Relaxed structures: ZnSe/Zn0.5Mg0.5Se on Zn0.75Mg0.25Se(001)

Each layer is strained to the substrate's lattice, and an alloy is one quasirandom cell.

Bulk ZnSe, strained in its (001) plane (ZnSe), relaxed in r2SCAN+rVV10:
{"group": "I-4m2", "cell": {"a": 4.044, "c": 5.56}, "sites": [["Se", "2d", 0, 0.5, 0.75], ["Zn", "2a", 0, 0, 0]]}

Bulk Zn0.5Mg0.5Se, strained in its (001) plane (8 Mg, 16 Se and 8 Zn atoms), relaxed in r2SCAN+rVV10:
32
Lattice="8.0879 0 0 0 8.0879 0 0 0 11.7644" pbc="T T T"
Zn 0.027 0.031 0.776
Mg 4.034 0.013 0.758
Mg 0.012 4.034 0.787
Mg 4.023 4.02 0.783
Se 6.131 0.05 2.216
Se 1.967 0.001 2.276
Se 6.061 3.98 2.293
Se 2.016 4.051 2.355
Zn 1.998 1.998 3.707
Zn 6.092 1.988 3.708
Zn 1.988 6.095 3.722
Mg 6.079 6.077 3.728
Se 0.005 2.019 5.145
Se 4.044 1.966 5.071
Se 3.972 6.134 5.149
Se 0.06 6.067 5.223
Zn 0.025 0.026 6.583
Zn 4.015 0.034 6.566
Zn 0.039 4.018 6.584
Mg 4.032 4.03 6.575
Se 6.06 0.005 7.936
Se 2.023 0.055 8.018
Se 6.135 4.047 7.999
Se 1.972 3.976 8.084
Zn 1.992 1.992 9.524
Mg 6.079 2.01 9.503
Mg 2.007 6.075 9.538
Mg 6.086 6.084 9.507
Se 0.051 1.971 11.031
Se 3.982 2.022 10.959
Se 4.054 6.053 11.029
Se 8.083 6.132 11.099

A superlattice of the two layers (12 Mg, 48 Se and 36 Zn atoms), relaxed in r2SCAN:
96
Lattice="8.0879 0 0 0 8.0879 0 0 0 34.3275" pbc="T T T"
Zn 4.026 4.028 0.647
Zn 0.008 0.011 0.674
Zn 4.026 0.011 0.661
Zn 0.009 4.029 0.664
Se 6.058 0.004 2.048
Se 6.056 4.04 2.037
Se 2.021 0.012 2.072
Se 2.023 4.031 2.063
Zn 6.059 2.024 3.446
Zn 2.022 6.065 3.446
Zn 6.06 6.065 3.438
Zn 2.022 2.024 3.467
Se 4.047 2.024 4.85
Se 8.079 2.024 4.845
Se 4.044 6.066 4.839
Se 8.083 6.066 4.834
Zn 4.045 4.048 6.236
Zn 8.085 4.048 6.234
Zn 4.046 8.086 6.236
Zn 8.085 8.086 6.234
Se 2.022 0.001 7.627
Se 6.065 0.001 7.63
Se 2.022 4.046 7.625
Se 6.065 4.047 7.628
Zn 2.026 2.026 9.02
Zn 6.065 2.026 9.021
Zn 2.026 6.066 9.019
Zn 6.065 6.066 9.02
Se 0.002 2.026 10.41
Se 4.046 2.029 10.42
Se 0.001 6.065 10.406
Se 4.047 6.062 10.416
Zn 0.002 4.048 11.804
Zn 4.051 4.048 11.825
Zn 0.001 8.087 11.794
Zn 4.05 8.087 11.802
Se 6.083 4.049 13.216
Se 2.013 4.052 13.206
Se 2.022 8.081 13.18
Se 6.073 8.086 13.191
Zn 2.011 2.008 14.569
Zn 6.086 2.01 14.591
Zn 2.008 6.08 14.599
Zn 6.087 6.082 14.605
Se 4.037 2.027 15.946
Se 0.016 1.977 15.999
Se 0.007 6.121 16.027
Se 4.045 6.062 15.972
Zn 0.022 0.022 17.475
Mg 4.04 0.012 17.478
Mg 0.011 4.037 17.503
Mg 4.034 4.032 17.499
Se 6.135 0.044 18.925
Se 6.067 4 19.01
Se 1.965 8.083 18.975
Se 2.021 4.049 19.054
Zn 1.998 1.996 20.407
Zn 6.093 1.994 20.405
Zn 1.996 6.091 20.426
Mg 6.091 6.092 20.442
Se 0.004 2.02 21.846
Se 4.044 1.962 21.772
Se 0.067 6.065 21.928
Se 3.979 6.123 21.855
Zn 0.026 0.026 23.28
Zn 4.018 0.028 23.265
Zn 0.029 4.016 23.288
Mg 4.017 4.016 23.282
Se 6.064 0 24.638
Se 2.023 0.059 24.714
Se 6.123 4.045 24.709
Se 1.962 3.983 24.79
Zn 1.994 1.993 26.222
Mg 6.091 1.998 26.204
Mg 1.996 6.088 26.232
Mg 6.092 6.091 26.216
Se 3.989 2.019 27.645
Se 0.056 1.958 27.728
Se 4.047 6.061 27.719
Se 8.086 6.127 27.802
Zn 0.026 0.026 29.248
Mg 4.019 0.021 29.212
Mg 0.023 4.02 29.238
Mg 4.014 4.015 29.222
Se 1.975 0 30.748
Se 6.111 0.061 30.668
Se 6.058 3.975 30.718
Se 2.021 4.043 30.802
Mg 6.07 6.073 32.144
Zn 2.004 2.006 32.178
Zn 6.075 2.002 32.166
Zn 2 6.08 32.182
Se 4.042 2.01 33.561
Se 8.081 2.015 33.585
Se 0.038 6.068 33.632
Se 3.99 6.073 33.608
